Relaxed surfaces of Sr4Bi6O19 (I23)

Miller indices refer to the conventional cell with roughly a = 9.9 Å. A slab's termination, or an adsorbate's site, needn't be the most stable one. Unless it was free, the lattice is the bulk crystal's, which may come from another functional.

A (100) slab (12 Bi, 38 O and 8 Sr atoms), relaxed in RPBE with the first 16 atoms held:
58
Lattice="9.9851 0 0 0 9.9851 0 0 0 26.0619" pbc="T T F"
Sr 1.417 1.417 11.951
O 4.993 4.993 11.955
Sr 8.569 8.569 11.951
Bi 4.993 0 12.181
O 5.017 2.158 12.289
O 4.968 7.827 12.289
O 1.755 5.017 12.693
O 8.23 4.968 12.693
O 3.238 0.024 13.369
O 6.747 9.961 13.369
O 0.024 2.835 13.772
O 9.961 7.15 13.772
Bi 0 4.993 13.88
O 0 0 14.107
Sr 6.409 3.576 14.111
Sr 3.576 6.409 14.111
O 3.193 0.019 7.71
O 6.792 9.967 7.71
Bi 4.993 0 8.631
O 5.39 2.09 8.913
O 4.595 7.895 8.913
O 4.993 4.993 9.167
Sr 8.14 1.212 9.338
Sr 1.845 8.773 9.338
O 0 3.612 10.308
O 0 6.373 10.308
O 2.754 3.212 10.429
O 7.199 3.338 10.386
O 2.786 6.648 10.386
O 7.231 6.773 10.429
Bi 4.942 3.344 10.484
Bi 5.044 6.641 10.484
O 0 0 10.557
O 3.555 0.165 10.619
Bi 1.646 4.97 10.622
Bi 8.339 5.015 10.622
O 6.43 9.82 10.619
Bi 6.639 0.023 15.44
O 8.547 4.827 15.443
O 1.438 5.158 15.443
Bi 3.346 9.962 15.44
O 4.993 4.993 15.504
Bi 9.934 1.649 15.578
O 7.747 1.781 15.633
O 2.239 8.204 15.633
Bi 0.051 8.336 15.578
O 2.207 1.655 15.676
O 7.778 8.33 15.676
O 4.993 1.381 15.754
O 4.992 8.605 15.754
Sr 3.147 3.781 16.724
Sr 6.838 6.204 16.724
O 0 0 16.895
O 0.397 2.902 17.149
O 9.588 7.083 17.149
Bi 0 4.993 17.431
O 1.8 5.011 18.351
O 8.186 4.974 18.351

A (100) slab with N added as an adsorbate (12 Bi, 1 N, 38 O and 8 Sr atoms), relaxed in RPBE with the first 37 atoms held:
59
Lattice="9.9851 0 0 0 9.9851 0 0 0 26.0619" pbc="T T F"
O 3.193 0.019 6.46
O 6.792 9.967 6.46
Bi 4.993 0 7.381
O 5.39 2.09 7.663
O 4.595 7.895 7.663
O 4.993 4.993 7.917
Sr 8.14 1.212 8.088
Sr 1.845 8.773 8.088
O 7.199 3.338 9.136
O 0 3.612 9.058
O 0 6.373 9.058
O 2.786 6.648 9.136
O 2.754 3.212 9.179
Bi 4.942 3.344 9.234
Bi 5.044 6.641 9.234
O 7.231 6.773 9.179
O 0 0 9.307
O 3.555 0.165 9.369
Bi 1.646 4.97 9.372
Bi 8.339 5.015 9.372
O 6.43 9.82 9.369
Sr 1.417 1.417 10.701
O 4.993 4.993 10.705
Sr 8.569 8.569 10.701
Bi 4.993 0 10.931
O 5.017 2.158 11.039
O 4.968 7.827 11.039
O 1.755 5.017 11.443
O 8.23 4.968 11.443
O 3.238 0.024 12.119
O 6.747 9.961 12.119
O 0.024 2.835 12.522
O 9.961 7.15 12.522
Bi 0 4.993 12.63
O 0 0 12.857
Sr 6.409 3.576 12.861
Sr 3.576 6.409 12.861
O 4.959 4.975 14.132
Bi 6.594 0.071 14.181
O 2.244 2.062 14.23
Bi 3.196 0.109 14.266
Bi 0.097 1.695 14.339
O 8.443 4.891 14.302
O 7.825 1.719 14.442
Bi 9.897 8.322 14.415
O 5.125 8.599 14.417
O 4.973 1.44 14.544
O 7.848 8.513 14.837
O 2.16 5.301 14.891
Sr 6.368 6.503 15.34
O 2.817 7.319 15.444
Sr 3.818 3.431 15.55
O 0.642 9.964 15.565
N 2.656 6.115 15.766
O 9.908 6.851 15.88
O 0.121 2.931 15.997
Bi 9.105 4.823 16.41
O 7.094 4.855 16.872
O 3.038 5.661 16.875

A (110) slab (24 Bi, 76 O and 16 Sr atoms), relaxed in RPBE with the first 72 atoms held:
116
Lattice="9.9851 0 0 0 14.1211 0 0 0 29.5211" pbc="T T F"
O 0.024 2.767 10.945
O 5.017 9.827 10.945
O 1.42 0 11.23
O 4.993 0 11.23
O 8.565 0 11.23
Sr 6.409 2.003 11.23
Sr 1.417 5.057 11.23
O 0 7.061 11.23
O 3.573 7.061 11.23
O 6.413 7.061 11.23
Sr 1.417 9.064 11.23
Sr 6.409 12.118 11.23
O 5.017 4.294 11.515
O 0.024 11.354 11.515
Bi 0 1.164 12.395
Bi 4.993 8.225 12.395
Sr 3.576 0 13.234
O 8.23 2.021 13.218
Sr 8.569 7.061 13.234
O 3.238 9.082 13.218
O 1.755 1.987 13.252
O 6.747 9.048 13.252
O 2.835 4.754 13.503
O 7.15 4.788 13.537
O 2.158 11.849 13.537
O 7.827 11.815 13.503
Bi 4.993 4.695 13.596
Bi 0 11.755 13.596
O 4.993 2.526 13.756
O 0 4.534 13.756
O 0 9.587 13.756
O 4.993 11.595 13.756
O 4.968 6.775 13.997
O 9.961 13.836 13.997
Bi 1.647 3.53 14.761
Bi 8.338 3.53 14.761
Bi 3.346 10.591 14.761
Bi 6.639 10.591 14.761
O 4.968 0.285 15.524
O 9.961 7.346 15.524
O 0 2.526 15.765
O 4.993 4.534 15.765
O 4.993 9.587 15.765
O 0 11.595 15.765
Bi 4.993 2.366 15.925
Bi 0 9.426 15.925
O 2.835 2.307 16.018
O 7.15 2.272 15.984
O 2.158 9.333 15.984
O 7.827 9.367 16.018
Sr 8.569 0 16.287
O 8.23 5.039 16.303
O 1.755 5.073 16.269
Sr 3.576 7.061 16.287
O 3.238 12.1 16.303
O 6.747 12.134 16.269
Bi 0 5.896 17.126
Bi 4.993 12.957 17.126
O 5.017 2.767 18.006
O 0.024 9.827 18.006
O 0 0 18.291
O 3.573 0 18.291
O 6.413 0 18.291
Sr 1.417 2.003 18.291
Sr 6.409 5.057 18.291
O 1.42 7.061 18.291
O 4.993 7.061 18.291
O 8.565 7.061 18.291
Sr 6.409 9.064 18.291
Sr 1.417 12.118 18.291
O 0.024 4.294 18.576
O 5.017 11.354 18.576
Bi 1.774 10.651 7.523
Bi 7.861 10.692 7.644
O 9.92 9.837 8.029
O 5.431 11.092 8.044
O 3.453 3.626 8.437
O 4.75 7.361 8.373
O 0.314 0.7 8.582
O 9.898 4.459 8.651
O 7.201 9.003 8.7
O 1.67 12.351 8.815
Bi 4.988 9.3 8.926
O 7.393 2.027 8.995
Bi 9.31 2.546 8.974
O 2.787 9.548 8.978
O 3.163 4.817 9.118
O 6.698 5.125 9.063
O 8.107 12.097 9.232
O 3.598 2.571 9.287
Sr 8.464 6.77 9.302
Sr 3.226 0.183 9.52
Bi 5.078 5.85 10.005
Bi 9.926 13.017 9.987
Bi 4.933 1.104 19.534
Bi 0.085 8.271 19.516
Sr 8.218 13.938 20.001
Sr 3.472 7.351 20.219
O 8.59 11.55 20.234
O 3.115 2.024 20.289
O 8.156 9.304 20.403
O 7.78 4.574 20.543
O 1.705 8.996 20.458
Bi 4.318 11.575 20.547
O 2.401 12.094 20.526
Bi 9.98 4.822 20.595
O 6.663 1.77 20.706
O 2.209 5.118 20.821
O 4.905 9.662 20.871
O 5.306 13.421 20.939
O 9.742 6.76 21.148
O 8.445 10.495 21.084
O 0.438 3.029 21.477
O 4.928 4.284 21.493
Bi 2.869 3.429 21.877
Bi 6.767 3.47 21.998

A (110) slab with N added as an adsorbate (24 Bi, 1 N, 76 O and 16 Sr atoms), relaxed in RPBE with the first 92 atoms held:
117
Lattice="9.9851 0 0 0 14.1211 0 0 0 29.5211" pbc="T T F"
Bi 1.774 10.651 6.273
Bi 7.861 10.692 6.394
O 9.92 9.837 6.779
O 5.431 11.092 6.794
O 4.75 7.361 7.123
O 3.453 3.626 7.187
O 0.314 0.7 7.332
O 9.898 4.459 7.401
O 7.201 9.003 7.45
O 1.67 12.351 7.565
O 7.393 2.027 7.745
Bi 9.31 2.546 7.724
Bi 4.988 9.3 7.676
O 2.787 9.548 7.728
O 6.698 5.125 7.813
O 3.163 4.817 7.868
O 3.598 2.571 8.037
O 8.107 12.097 7.982
Sr 8.464 6.77 8.052
Sr 3.226 0.183 8.27
Bi 9.926 13.017 8.737
Bi 5.078 5.85 8.755
O 0.024 2.767 9.695
O 5.017 9.827 9.695
O 1.42 0 9.98
O 4.993 0 9.98
O 8.565 0 9.98
Sr 6.409 2.003 9.98
Sr 1.417 5.057 9.98
O 0 7.061 9.98
O 3.573 7.061 9.98
O 6.413 7.061 9.98
Sr 1.417 9.064 9.98
Sr 6.409 12.118 9.98
O 5.017 4.294 10.265
O 0.024 11.354 10.265
Bi 0 1.164 11.145
Bi 4.993 8.225 11.145
Sr 3.576 0 11.984
O 1.755 1.987 12.002
O 8.23 2.021 11.968
Sr 8.569 7.061 11.984
O 6.747 9.048 12.002
O 3.238 9.082 11.968
Bi 4.993 4.695 12.346
O 2.835 4.754 12.253
O 7.15 4.788 12.287
Bi 0 11.755 12.346
O 2.158 11.849 12.287
O 7.827 11.815 12.253
O 4.993 2.526 12.506
O 0 4.534 12.506
O 0 9.587 12.506
O 4.993 11.595 12.506
O 4.968 6.775 12.747
O 9.961 13.836 12.747
Bi 1.647 3.53 13.511
Bi 8.338 3.53 13.511
Bi 3.346 10.591 13.511
Bi 6.639 10.591 13.511
O 4.968 0.285 14.274
O 9.961 7.346 14.274
O 0 2.526 14.515
O 4.993 4.534 14.515
O 4.993 9.587 14.515
O 0 11.595 14.515
O 7.15 2.272 14.734
Bi 4.993 2.366 14.675
O 2.158 9.333 14.734
Bi 0 9.426 14.675
O 2.835 2.307 14.768
O 7.827 9.367 14.768
Sr 8.569 0 15.037
O 1.755 5.073 15.019
Sr 3.576 7.061 15.037
O 6.747 12.134 15.019
O 8.23 5.039 15.053
O 3.238 12.1 15.053
Bi 0 5.896 15.876
Bi 4.993 12.957 15.876
O 5.017 2.767 16.756
O 0.024 9.827 16.756
O 0 0 17.041
O 3.573 0 17.041
O 6.413 0 17.041
Sr 1.417 2.003 17.041
Sr 6.409 5.057 17.041
O 1.42 7.061 17.041
O 4.993 7.061 17.041
O 8.565 7.061 17.041
Sr 6.409 9.064 17.041
Sr 1.417 12.118 17.041
O 5.009 11.324 17.263
O 0.157 4.273 17.406
Bi 4.933 1.107 18.268
Bi 0.116 8.255 18.268
Sr 8.19 13.987 18.779
O 3.128 2.046 18.95
O 8.58 11.575 18.916
Sr 3.585 7.421 19
O 8.179 9.338 19.148
O 1.733 9.033 19.162
Bi 4.356 11.573 19.258
O 2.442 12.086 19.255
O 7.945 4.391 19.426
Bi 9.982 4.839 19.421
O 6.53 1.817 19.482
O 4.995 4.566 19.52
O 2.197 5.39 19.642
O 4.972 9.668 19.566
O 5.359 13.393 19.632
O 8.47 10.539 19.787
O 9.677 6.823 19.879
O 0.833 3.13 20.331
Bi 3.057 3.641 20.372
Bi 6.327 3.552 20.81
N 4.34 3.067 21.928

A (110) slab with N added as an adsorbate (24 Bi, 1 N, 76 O and 16 Sr atoms), relaxed in RPBE with the first 92 atoms held:
117
Lattice="9.9851 0 0 0 14.1211 0 0 0 29.5211" pbc="T T F"
Bi 1.774 10.651 6.273
Bi 7.861 10.692 6.394
O 9.92 9.837 6.779
O 5.431 11.092 6.794
O 4.75 7.361 7.123
O 3.453 3.626 7.187
O 0.314 0.7 7.332
O 9.898 4.459 7.401
O 7.201 9.003 7.45
O 1.67 12.351 7.565
O 7.393 2.027 7.745
Bi 9.31 2.546 7.724
Bi 4.988 9.3 7.676
O 2.787 9.548 7.728
O 6.698 5.125 7.813
O 3.163 4.817 7.868
O 3.598 2.571 8.037
O 8.107 12.097 7.982
Sr 8.464 6.77 8.052
Sr 3.226 0.183 8.27
Bi 9.926 13.017 8.737
Bi 5.078 5.85 8.755
O 0.024 2.767 9.695
O 5.017 9.827 9.695
O 1.42 0 9.98
O 4.993 0 9.98
O 8.565 0 9.98
Sr 6.409 2.003 9.98
Sr 1.417 5.057 9.98
O 0 7.061 9.98
O 3.573 7.061 9.98
O 6.413 7.061 9.98
Sr 1.417 9.064 9.98
Sr 6.409 12.118 9.98
O 5.017 4.294 10.265
O 0.024 11.354 10.265
Bi 0 1.164 11.145
Bi 4.993 8.225 11.145
Sr 3.576 0 11.984
O 1.755 1.987 12.002
O 8.23 2.021 11.968
Sr 8.569 7.061 11.984
O 6.747 9.048 12.002
O 3.238 9.082 11.968
Bi 4.993 4.695 12.346
O 2.835 4.754 12.253
O 7.15 4.788 12.287
Bi 0 11.755 12.346
O 2.158 11.849 12.287
O 7.827 11.815 12.253
O 4.993 2.526 12.506
O 0 4.534 12.506
O 0 9.587 12.506
O 4.993 11.595 12.506
O 4.968 6.775 12.747
O 9.961 13.836 12.747
Bi 1.647 3.53 13.511
Bi 8.338 3.53 13.511
Bi 3.346 10.591 13.511
Bi 6.639 10.591 13.511
O 4.968 0.285 14.274
O 9.961 7.346 14.274
O 0 2.526 14.515
O 4.993 4.534 14.515
O 4.993 9.587 14.515
O 0 11.595 14.515
O 7.15 2.272 14.734
Bi 4.993 2.366 14.675
O 2.158 9.333 14.734
Bi 0 9.426 14.675
O 2.835 2.307 14.768
O 7.827 9.367 14.768
Sr 8.569 0 15.037
O 1.755 5.073 15.019
Sr 3.576 7.061 15.037
O 6.747 12.134 15.019
O 8.23 5.039 15.053
O 3.238 12.1 15.053
Bi 0 5.896 15.876
Bi 4.993 12.957 15.876
O 5.017 2.767 16.756
O 0.024 9.827 16.756
O 0 0 17.041
O 3.573 0 17.041
O 6.413 0 17.041
Sr 1.417 2.003 17.041
Sr 6.409 5.057 17.041
O 1.42 7.061 17.041
O 4.993 7.061 17.041
O 8.565 7.061 17.041
Sr 6.409 9.064 17.041
Sr 1.417 12.118 17.041
O 0.119 4.266 17.349
O 5.001 11.321 17.263
Bi 4.936 1.098 18.275
Bi 0.094 8.255 18.266
Sr 8.233 13.983 18.797
O 8.505 11.542 18.872
O 3.151 2.011 19.029
Sr 3.502 7.349 19.009
O 7.84 4.512 19.248
O 1.71 8.989 19.204
O 8.172 9.302 19.177
Bi 4.345 11.555 19.256
O 2.426 12.059 19.254
Bi 0.038 4.791 19.361
O 6.59 1.77 19.461
O 4.941 9.64 19.553
O 5.326 13.39 19.649
O 2.222 5.148 19.668
O 8.46 10.527 19.777
O 9.736 6.742 19.87
O 0.589 2.94 20.076
O 4.92 4.36 20.162
Bi 2.852 3.39 20.642
Bi 6.72 3.523 20.731
N 7.577 3.022 22.505

A (110) slab with N added as an adsorbate (24 Bi, 1 N, 76 O and 16 Sr atoms), relaxed in RPBE with the first 92 atoms held:
117
Lattice="9.9851 0 0 0 14.1211 0 0 0 29.5211" pbc="T T F"
Bi 1.774 10.651 6.273
Bi 7.861 10.692 6.394
O 9.92 9.837 6.779
O 5.431 11.092 6.794
O 4.75 7.361 7.123
O 3.453 3.626 7.187
O 0.314 0.7 7.332
O 9.898 4.459 7.401
O 7.201 9.003 7.45
O 1.67 12.351 7.565
O 7.393 2.027 7.745
Bi 9.31 2.546 7.724
Bi 4.988 9.3 7.676
O 2.787 9.548 7.728
O 6.698 5.125 7.813
O 3.163 4.817 7.868
O 3.598 2.571 8.037
O 8.107 12.097 7.982
Sr 8.464 6.77 8.052
Sr 3.226 0.183 8.27
Bi 9.926 13.017 8.737
Bi 5.078 5.85 8.755
O 0.024 2.767 9.695
O 5.017 9.827 9.695
O 1.42 0 9.98
O 4.993 0 9.98
O 8.565 0 9.98
Sr 6.409 2.003 9.98
Sr 1.417 5.057 9.98
O 0 7.061 9.98
O 3.573 7.061 9.98
O 6.413 7.061 9.98
Sr 1.417 9.064 9.98
Sr 6.409 12.118 9.98
O 5.017 4.294 10.265
O 0.024 11.354 10.265
Bi 0 1.164 11.145
Bi 4.993 8.225 11.145
Sr 3.576 0 11.984
O 1.755 1.987 12.002
O 8.23 2.021 11.968
Sr 8.569 7.061 11.984
O 6.747 9.048 12.002
O 3.238 9.082 11.968
Bi 4.993 4.695 12.346
O 2.835 4.754 12.253
O 7.15 4.788 12.287
Bi 0 11.755 12.346
O 2.158 11.849 12.287
O 7.827 11.815 12.253
O 4.993 2.526 12.506
O 0 4.534 12.506
O 0 9.587 12.506
O 4.993 11.595 12.506
O 4.968 6.775 12.747
O 9.961 13.836 12.747
Bi 1.647 3.53 13.511
Bi 8.338 3.53 13.511
Bi 3.346 10.591 13.511
Bi 6.639 10.591 13.511
O 4.968 0.285 14.274
O 9.961 7.346 14.274
O 0 2.526 14.515
O 4.993 4.534 14.515
O 4.993 9.587 14.515
O 0 11.595 14.515
O 7.15 2.272 14.734
Bi 4.993 2.366 14.675
O 2.158 9.333 14.734
Bi 0 9.426 14.675
O 2.835 2.307 14.768
O 7.827 9.367 14.768
Sr 8.569 0 15.037
O 1.755 5.073 15.019
Sr 3.576 7.061 15.037
O 6.747 12.134 15.019
O 8.23 5.039 15.053
O 3.238 12.1 15.053
Bi 0 5.896 15.876
Bi 4.993 12.957 15.876
O 5.017 2.767 16.756
O 0.024 9.827 16.756
O 0 0 17.041
O 3.573 0 17.041
O 6.413 0 17.041
Sr 1.417 2.003 17.041
Sr 6.409 5.057 17.041
O 1.42 7.061 17.041
O 4.993 7.061 17.041
O 8.565 7.061 17.041
Sr 6.409 9.064 17.041
Sr 1.417 12.118 17.041
O 9.793 4.204 17.34
O 5.163 11.317 17.529
Bi 4.92 1.175 18.345
Bi 9.958 8.215 18.278
Sr 8.191 0.145 18.769
Sr 3.46 6.545 18.852
O 2.089 4.548 19.063
O 2.829 1.686 19.213
O 7.644 9.54 19.344
N 2.337 9.758 19.29
O 2.491 11.029 19.27
Bi 9.88 4.741 19.358
O 7.717 4.94 19.416
O 6.806 2.095 19.47
O 6.437 9.043 19.65
Bi 5.173 11.567 19.623
O 3.259 9.095 19.826
O 5.517 13.586 19.786
O 8.728 12.039 19.857
O 4.734 4.417 20.025
O 0.308 6.633 19.961
O 7.791 11.227 20.284
O 0.239 3.082 20.526
Bi 2.64 3.222 20.587
Bi 6.587 3.728 20.75

A (110) slab (24 Bi, 76 O and 16 Sr atoms), relaxed in RPBE with the first 92 atoms held:
116
Lattice="9.9851 0 0 0 14.1211 0 0 0 29.5211" pbc="T T F"
Bi 1.774 10.651 6.273
Bi 7.861 10.692 6.394
O 9.92 9.837 6.779
O 5.431 11.092 6.794
O 4.75 7.361 7.123
O 3.453 3.626 7.187
O 0.314 0.7 7.332
O 9.898 4.459 7.401
O 7.201 9.003 7.45
O 1.67 12.351 7.565
O 7.393 2.027 7.745
Bi 9.31 2.546 7.724
Bi 4.988 9.3 7.676
O 2.787 9.548 7.728
O 6.698 5.125 7.813
O 3.163 4.817 7.868
O 3.598 2.571 8.037
O 8.107 12.097 7.982
Sr 8.464 6.77 8.052
Sr 3.226 0.183 8.27
Bi 9.926 13.017 8.737
Bi 5.078 5.85 8.755
O 0.024 2.767 9.695
O 5.017 9.827 9.695
O 1.42 0 9.98
O 4.993 0 9.98
O 8.565 0 9.98
Sr 6.409 2.003 9.98
Sr 1.417 5.057 9.98
O 0 7.061 9.98
O 3.573 7.061 9.98
O 6.413 7.061 9.98
Sr 1.417 9.064 9.98
Sr 6.409 12.118 9.98
O 5.017 4.294 10.265
O 0.024 11.354 10.265
Bi 0 1.164 11.145
Bi 4.993 8.225 11.145
Sr 3.576 0 11.984
O 1.755 1.987 12.002
O 8.23 2.021 11.968
Sr 8.569 7.061 11.984
O 6.747 9.048 12.002
O 3.238 9.082 11.968
Bi 4.993 4.695 12.346
O 2.835 4.754 12.253
O 7.15 4.788 12.287
Bi 0 11.755 12.346
O 2.158 11.849 12.287
O 7.827 11.815 12.253
O 4.993 2.526 12.506
O 0 4.534 12.506
O 0 9.587 12.506
O 4.993 11.595 12.506
O 4.968 6.775 12.747
O 9.961 13.836 12.747
Bi 1.647 3.53 13.511
Bi 8.338 3.53 13.511
Bi 3.346 10.591 13.511
Bi 6.639 10.591 13.511
O 4.968 0.285 14.274
O 9.961 7.346 14.274
O 0 2.526 14.515
O 4.993 4.534 14.515
O 4.993 9.587 14.515
O 0 11.595 14.515
O 7.15 2.272 14.734
Bi 4.993 2.366 14.675
O 2.158 9.333 14.734
Bi 0 9.426 14.675
O 2.835 2.307 14.768
O 7.827 9.367 14.768
Sr 8.569 0 15.037
O 1.755 5.073 15.019
Sr 3.576 7.061 15.037
O 6.747 12.134 15.019
O 8.23 5.039 15.053
O 3.238 12.1 15.053
Bi 0 5.896 15.876
Bi 4.993 12.957 15.876
O 5.017 2.767 16.756
O 0.024 9.827 16.756
O 0 0 17.041
O 3.573 0 17.041
O 6.413 0 17.041
Sr 1.417 2.003 17.041
Sr 6.409 5.057 17.041
O 1.42 7.061 17.041
O 4.993 7.061 17.041
O 8.565 7.061 17.041
Sr 6.409 9.064 17.041
Sr 1.417 12.118 17.041
O 5.012 11.323 17.276
O 0.112 4.25 17.373
Bi 4.933 1.106 18.286
Bi 0.092 8.27 18.269
Sr 8.208 13.926 18.752
Sr 3.49 7.355 18.975
O 8.549 11.532 18.958
O 3.118 2.028 19.052
O 1.717 8.997 19.198
O 8.161 9.284 19.173
O 7.809 4.556 19.278
Bi 4.34 11.555 19.263
O 2.424 12.075 19.266
Bi 0.025 4.819 19.371
O 6.666 1.758 19.466
O 2.233 5.134 19.608
O 4.934 9.642 19.583
O 5.33 13.392 19.667
O 8.444 10.488 19.828
O 9.74 6.763 19.898
O 4.956 4.288 20.228
O 0.464 3.06 20.317
Bi 2.898 3.436 20.646
Bi 6.79 3.469 20.742

A (100) slab (12 Bi, 38 O and 8 Sr atoms), relaxed in r2SCAN with the first 16 atoms held:
58
Lattice="9.717 0 0 0 9.717 0 0 0 25.7874" pbc="T T F"
Sr 1.392 1.392 10.606
O 4.859 4.859 10.6
Sr 8.325 8.325 10.606
Bi 4.859 0 10.832
O 4.774 2.094 10.947
O 4.943 7.623 10.947
O 1.732 4.774 11.308
O 7.985 4.943 11.308
O 6.591 0.085 11.979
O 3.126 9.632 11.979
O 9.632 2.764 12.34
O 0.085 6.953 12.34
Bi 0 4.859 12.455
O 0 0 12.687
Sr 6.251 3.466 12.681
Sr 3.466 6.251 12.681
O 3.084 0.064 6.445
O 6.638 9.652 6.445
Bi 4.862 0.001 7.316
O 5.285 2.039 7.626
O 4.431 7.681 7.631
O 4.863 4.856 7.893
Sr 7.942 1.195 8.03
Sr 1.78 8.522 8.029
O 2.673 3.109 9.025
O 9.694 3.506 8.999
O 0.019 6.203 8.994
O 7.044 6.607 9.028
O 0.001 0 9.238
Bi 4.806 3.23 9.17
O 6.99 3.2 9.243
O 2.725 6.51 9.233
Bi 4.91 6.483 9.171
O 3.467 0.162 9.287
Bi 1.619 4.833 9.285
Bi 8.094 4.879 9.285
O 6.252 9.562 9.287
Bi 6.484 0.017 14.002
O 8.324 4.709 14.001
O 1.392 5.021 13.999
O 7.582 8.05 14.031
Bi 3.242 9.688 14.004
O 2.13 1.642 14.074
Bi 9.66 1.624 14.117
O 4.857 4.857 14.05
Bi 0.049 8.089 14.116
O 7.528 1.75 14.244
O 4.842 1.341 14.293
O 2.18 7.969 14.262
O 4.882 8.36 14.291
Sr 3.076 3.662 15.259
Sr 6.63 6.055 15.26
O 9.678 9.715 15.394
O 0.417 2.821 15.659
O 9.296 6.905 15.67
Bi 9.712 4.862 15.967
O 7.937 4.799 16.842
O 1.771 4.917 16.84

A (100) slab (12 Bi, 38 O and 8 Sr atoms), relaxed in r2SCAN with the first 21 atoms held:
58
Lattice="9.717 0 0 0 9.717 0 0 0 25.7874" pbc="T T F"
O 3.084 0.064 6.445
O 6.638 9.652 6.445
Bi 4.862 0.001 7.316
O 5.285 2.039 7.626
O 4.431 7.681 7.631
O 4.863 4.856 7.893
Sr 7.942 1.195 8.03
Sr 1.78 8.522 8.029
O 2.673 3.109 9.025
O 9.694 3.506 8.999
O 0.019 6.203 8.994
O 7.044 6.607 9.028
O 0.001 0 9.238
Bi 4.806 3.23 9.17
O 6.99 3.2 9.243
O 2.725 6.51 9.233
Bi 4.91 6.483 9.171
O 3.467 0.162 9.287
Bi 1.619 4.833 9.285
Bi 8.094 4.879 9.285
O 6.252 9.562 9.287
O 4.857 4.859 10.61
Bi 4.859 0.001 10.741
Sr 1.382 1.371 10.656
Sr 8.339 8.344 10.661
O 4.83 2.124 10.95
O 4.88 7.596 10.949
O 1.646 4.754 11.314
O 8.077 4.954 11.318
O 6.538 0.101 12.011
O 3.185 9.626 12.023
O 0.028 2.737 12.438
O 0.008 6.977 12.424
O 0.023 0.003 12.747
Sr 6.264 3.527 12.667
Bi 0.004 4.857 12.674
Sr 3.441 6.182 12.658
Bi 6.474 0.045 14.029
Bi 3.272 9.673 14.041
O 8.276 4.663 14.106
O 4.854 4.861 14.082
O 1.448 5.062 14.103
O 7.589 8.089 14.113
O 2.145 1.61 14.212
Bi 9.677 1.613 14.196
Bi 0.057 8.1 14.185
O 7.547 1.76 14.267
O 2.188 7.962 14.281
O 4.844 1.357 14.355
O 4.903 8.369 14.396
Sr 3.085 3.668 15.333
Sr 6.617 6.079 15.306
O 9.688 9.711 15.479
O 0.418 2.854 15.723
O 9.286 6.873 15.714
Bi 9.698 4.862 16.167
O 7.898 4.827 16.969
O 1.777 4.91 16.979

A (100) slab with H2O added as an adsorbate (12 Bi, 2 H, 39 O and 8 Sr atoms), relaxed in r2SCAN with the first 21 atoms held:
61
Lattice="9.717 0 0 0 9.717 0 0 0 25.7874" pbc="T T F"
O 3.084 0.064 6.445
O 6.638 9.652 6.445
Bi 4.862 0.001 7.316
O 5.285 2.039 7.626
O 4.431 7.681 7.631
O 4.863 4.856 7.893
Sr 7.942 1.195 8.03
Sr 1.78 8.522 8.029
O 2.673 3.109 9.025
O 9.694 3.506 8.999
O 0.019 6.203 8.994
O 7.044 6.607 9.028
O 0.001 0 9.238
Bi 4.806 3.23 9.17
O 6.99 3.2 9.243
O 2.725 6.51 9.233
Bi 4.91 6.483 9.171
O 3.467 0.162 9.287
Bi 1.619 4.833 9.285
Bi 8.094 4.879 9.285
O 6.252 9.562 9.287
Sr 1.407 1.372 10.625
O 4.871 4.868 10.61
Bi 4.86 0.011 10.747
Sr 8.314 8.35 10.687
O 4.803 2.14 10.944
O 4.868 7.606 10.95
O 1.691 4.711 11.31
O 8.099 4.925 11.323
O 6.512 0.179 12.009
O 3.181 9.696 12.045
O 0.161 6.946 12.34
O 0.139 2.715 12.458
Bi 0.049 4.831 12.646
Sr 6.27 3.483 12.671
Sr 3.467 6.174 12.658
O 0.172 0.008 12.779
O 7.661 8.025 13.744
O 8.322 4.671 14.094
O 4.858 4.836 14.084
O 1.451 5.034 14.12
Bi 0.087 8.049 14.107
Bi 3.32 9.643 14.06
Bi 6.525 9.695 14.051
Bi 9.696 1.6 14.21
O 7.585 1.731 14.152
O 2.202 7.952 14.332
O 4.937 8.286 14.285
O 4.893 1.28 14.443
O 2.145 1.499 14.501
Sr 6.614 6.159 15.221
Sr 3.084 3.681 15.373
O 9.495 9.648 15.475
O 9.256 6.897 15.67
O 0.33 2.82 15.771
Bi 9.647 4.867 16.113
H 8.195 9.463 16.097
O 7.153 9.355 16.283
H 6.899 0.37 16.857
O 7.838 4.864 16.906
O 1.704 4.91 16.978

A (100) slab with H2O added as an adsorbate (12 Bi, 2 H, 39 O and 8 Sr atoms), relaxed in r2SCAN with the first 21 atoms held:
61
Lattice="9.717 0 0 0 9.717 0 0 0 25.7874" pbc="T T F"
O 3.084 0.064 6.445
O 6.638 9.652 6.445
Bi 4.862 0.001 7.316
O 5.285 2.039 7.626
O 4.431 7.681 7.631
O 4.863 4.856 7.893
Sr 7.942 1.195 8.03
Sr 1.78 8.522 8.029
O 2.673 3.109 9.025
O 9.694 3.506 8.999
O 0.019 6.203 8.994
O 7.044 6.607 9.028
O 0.001 0 9.238
Bi 4.806 3.23 9.17
O 6.99 3.2 9.243
O 2.725 6.51 9.233
Bi 4.91 6.483 9.171
O 3.467 0.162 9.287
Bi 1.619 4.833 9.285
Bi 8.094 4.879 9.285
O 6.252 9.562 9.287
O 4.863 4.865 10.604
Bi 4.864 0.013 10.745
Sr 1.4 1.362 10.656
Sr 8.348 8.328 10.677
O 4.812 2.135 10.944
O 4.865 7.607 10.948
O 1.665 4.738 11.312
O 8.106 4.951 11.324
O 6.573 0.126 11.958
O 3.214 9.66 12.071
O 0.161 6.975 12.404
O 0.172 2.741 12.502
Sr 3.383 6.217 12.61
Sr 6.226 3.543 12.655
Bi 0.036 4.853 12.682
O 0.205 0.045 12.779
O 7.66 8.074 13.846
Bi 6.58 0.073 13.98
O 4.845 4.954 13.981
Bi 3.36 0.006 14.094
O 8.295 4.691 14.112
O 4.943 1.411 14.193
O 7.623 1.8 14.181
O 1.433 5.039 14.169
Bi 0.116 8.112 14.166
Bi 0.04 1.626 14.263
O 2.256 8.01 14.338
O 5.013 8.452 14.538
O 2.216 1.587 14.577
Sr 6.563 6.181 15.226
Sr 3.258 3.816 15.486
O 9.517 9.69 15.474
O 9.261 6.909 15.685
O 0.296 2.838 15.844
Bi 9.678 4.889 16.108
O 7.856 4.908 16.937
O 1.709 4.971 17.019
H 6.382 4.3 17.089
O 5.37 4.366 17.085
H 5.139 4.574 17.995
